Relaxed surfaces of HfGe (Pnma)

Miller indices refer to the conventional cell with roughly a = 7.1 Å, b = 3.9 Å, c = 5.3 Å. A slab's termination, or an adsorbate's site, needn't be the most stable one. Unless it was free, the lattice is the bulk crystal's, which may come from another functional.

A (001) slab (8 Ge and 8 Hf atoms), relaxed in RPBE:
16
Lattice="3.9831 0 0 0 7.0345 0 0 0 24.3331" pbc="T T F"
Ge 2.987 3.777 7.504
Hf 0.996 5.603 7.725
Ge 2.987 0.462 8.152
Hf 0.996 2.308 8.782
Hf 2.987 4.797 10.205
Ge 0.996 6.707 10.32
Ge 0.996 3.182 11.346
Hf 2.987 1.238 11.374
Ge 2.987 3.852 12.987
Hf 0.996 5.796 12.959
Ge 2.987 0.328 14.013
Hf 0.996 2.237 14.128
Hf 2.987 4.727 15.551
Ge 0.996 6.573 16.181
Hf 2.987 1.431 16.608
Ge 0.996 3.258 16.829

A (001) slab with H added as an adsorbate (16 Ge, 1 H and 16 Hf atoms), relaxed in RPBE with the first 16 atoms held:
33
Lattice="-7.9661 0 0 -3.9831 -7.0345 0 0 0 24.3331" pbc="T T F"
Ge -8.962 -3.258 6.254
Ge -4.979 -3.258 6.254
Hf -6.97 -1.431 6.475
Hf -2.987 -1.431 6.475
Ge -8.962 -6.573 6.902
Ge -4.979 -6.573 6.902
Hf -6.97 -4.727 7.532
Hf -2.987 -4.727 7.532
Hf -8.962 -2.237 8.955
Hf -4.979 -2.237 8.955
Ge -6.97 -0.328 9.07
Ge -2.987 -0.328 9.07
Hf -8.962 -5.796 10.124
Hf -4.979 -5.796 10.124
Ge -6.97 -3.852 10.096
Ge -2.987 -3.852 10.096
Ge -4.979 -3.159 11.742
Hf -6.968 -1.229 11.703
Hf -2.989 -1.229 11.703
Ge -8.962 -3.172 11.762
Ge -8.962 -6.685 12.793
Ge -4.979 -6.702 12.767
Hf -6.949 -4.781 12.871
Hf -3.008 -4.781 12.871
Hf -8.962 -2.29 14.308
Hf -4.979 -2.297 14.308
Ge -6.977 -0.404 14.836
Ge -2.981 -0.404 14.836
Hf -4.979 -5.57 15.381
Hf -8.962 -5.63 15.549
Ge -6.972 -3.768 15.553
Ge -2.986 -3.768 15.553
H -8.962 -6.538 17.189

A (001) slab with H added as an adsorbate (16 Ge, 1 H and 16 Hf atoms), relaxed in RPBE with the first 16 atoms held:
33
Lattice="-7.9661 0 0 -3.9831 -7.0345 0 0 0 24.3331" pbc="T T F"
Ge -8.962 -3.258 6.254
Ge -4.979 -3.258 6.254
Hf -6.97 -1.431 6.475
Hf -2.987 -1.431 6.475
Ge -8.962 -6.573 6.902
Ge -4.979 -6.573 6.902
Hf -6.97 -4.727 7.532
Hf -2.987 -4.727 7.532
Hf -8.962 -2.237 8.955
Hf -4.979 -2.237 8.955
Ge -6.97 -0.328 9.07
Ge -2.987 -0.328 9.07
Hf -8.962 -5.796 10.124
Hf -4.979 -5.796 10.124
Ge -6.97 -3.852 10.096
Ge -2.987 -3.852 10.096
Ge -8.961 -3.186 11.744
Ge -4.979 -3.186 11.744
Hf -6.97 -1.248 11.67
Hf -2.987 -1.245 11.726
Ge -8.956 -6.706 12.764
Ge -4.985 -6.706 12.764
Hf -6.97 -4.797 12.896
Hf -2.987 -4.786 12.893
Hf -8.895 -2.278 14.298
Hf -5.046 -2.278 14.298
Ge -6.97 -0.375 14.738
Ge -2.987 -0.443 15.053
Hf -9.038 -5.576 15.381
Hf -4.903 -5.576 15.381
Ge -2.987 -3.552 15.528
Ge -6.97 -3.816 15.58
H -10.953 -5.28 16.428
